Relaxed surfaces of ScBiO4 (Cmmm)

Miller indices refer to the conventional cell with roughly a = 7.0 Å, b = 6.7 Å, c = 3.3 Å. A slab's termination, or an adsorbate's site, needn't be the most stable one. Unless it was free, the lattice is the bulk crystal's, which may come from another functional.

A (100) slab (4 Bi, 16 O and 4 Sc atoms), relaxed in r2SCAN:
24
Lattice="3.2822 0 0 0 6.7353 0 0 0 28.1177" pbc="T T F"
O 0 0 7.367
Bi 1.641 0 8.651
O 1.641 2.102 8.738
O 1.641 4.634 8.738
Sc 0 3.368 8.99
O 0 0 10.108
O 0 3.368 11.015
Sc 0 0 12.181
O 1.641 1.314 12.305
O 1.641 5.421 12.305
Bi 1.641 3.368 12.409
O 0 3.368 13.746
O 0 0 14.372
Bi 1.641 0 15.708
O 1.641 2.053 15.813
O 1.641 4.682 15.813
Sc 0 3.368 15.936
O 0 0 17.103
O 0 3.368 18.01
Sc 0 0 19.127
O 1.641 1.266 19.38
O 1.641 5.469 19.38
Bi 1.641 3.368 19.466
O 0 3.368 20.75

A (131) slab (6 Bi, 24 O and 6 Sc atoms), relaxed in r2SCAN:
36
Lattice="5.8597 0 0 2.3331 7.3633 0 0 0 24.9481" pbc="T T F"
O 3.834 3.699 7.244
O 2.507 3.43 7.814
Bi 5.131 5.617 7.959
O 5.583 0.848 8.172
Sc 3.938 1.904 8.243
O 2.597 0.401 8.405
O 3.408 5.717 9.193
O 6.318 5.299 9.632
Bi 0.941 0.405 9.73
Sc 2.157 4.128 9.801
O 3.825 2.829 10.012
O 0.895 2.489 10.283
O 5.103 0.398 11.035
O 2.171 0.056 11.39
Bi 5.068 2.457 11.607
Sc 6.154 6.151 11.565
O 1.983 4.887 11.726
O 4.912 4.523 12.108
O 3.325 2.433 12.84
O 6.254 2.068 13.222
Bi 3.168 4.499 13.341
Sc 2.083 0.805 13.383
O 6.065 6.9 13.558
O 3.133 6.558 13.914
O 1.482 4.467 14.666
O 4.411 4.127 14.936
Sc 6.079 2.828 15.147
Bi 7.296 6.551 15.218
O 1.919 1.657 15.316
O 4.828 1.239 15.755
O 5.639 6.555 16.543
Sc 4.298 5.052 16.705
O 2.653 6.108 16.776
Bi 3.105 1.339 16.989
O 5.729 3.526 17.134
O 4.402 3.257 17.704
